Relaxed crystal structures

GeTe (R-3m), relaxed in r2SCAN+D4:
{"group": "R-3m", "cell": {"a": 4.017, "c": 24.796}, "sites": [["Ge", "6c", 0, 0, 0.3705], ["Te", "6c", 0, 0, 0.0966]]}

GaGeTe2 (P3m1), relaxed in r2SCAN+D4:
{"group": "P3m1", "cell": {"a": 4.056, "c": 17.034}, "sites": [["Ga", "1b", "1/3", "2/3", 0.0713], ["Ga", "1b", "1/3", "2/3", 0.9287], ["Te", "1a", 0, 0, 0.1453], ["Te", "1a", 0, 0, 0.8542], ["Ge", "1c", "2/3", "1/3", 0.3008], ["Te", "1b", "1/3", "2/3", 0.3867], ["Ge", "1b", "1/3", "2/3", 0.6798], ["Te", "1c", "2/3", "1/3", 0.5929]]}

GeTe (Pnma), relaxed in r2SCAN+D4:
{"group": "Pnma", "cell": {"a": 8.855, "b": 4.191, "c": 6.06}, "sites": [["Ge", "4c", 0.1631, 0.25, 0.2225], ["Te", "4c", 0.1275, 0.25, 0.7523]]}

GeTe (R3m), relaxed in optB88-vdW:
{"group": "R3m", "cell": {"a": 4.235, "c": 10.985}, "sites": [["Ge", "3a", 0, 0, 0], ["Te", "3a", 0, 0, 0.4675]]}

GeTe (Pnma), relaxed in optB88-vdW:
{"group": "Pnma", "cell": {"a": 12.163, "b": 4.251, "c": 4.343}, "sites": [["Ge", "4c", 0.1353, 0.25, 0.2048], ["Te", "4c", 0.8738, 0.25, 0.2451]]}

ZnGeTe2 (Pnma), relaxed in r2SCAN+D4:
{"group": "Pnma", "cell": {"a": 6.726, "b": 4.249, "c": 16.079}, "sites": [["Zn", "4c", 0.7308, 0.75, 0.1729], ["Ge", "4c", 0.2167, 0.25, 0.0615], ["Te", "4c", 0.6159, 0.25, 0.0903], ["Te", "4c", 0.1233, 0.75, 0.1692]]}
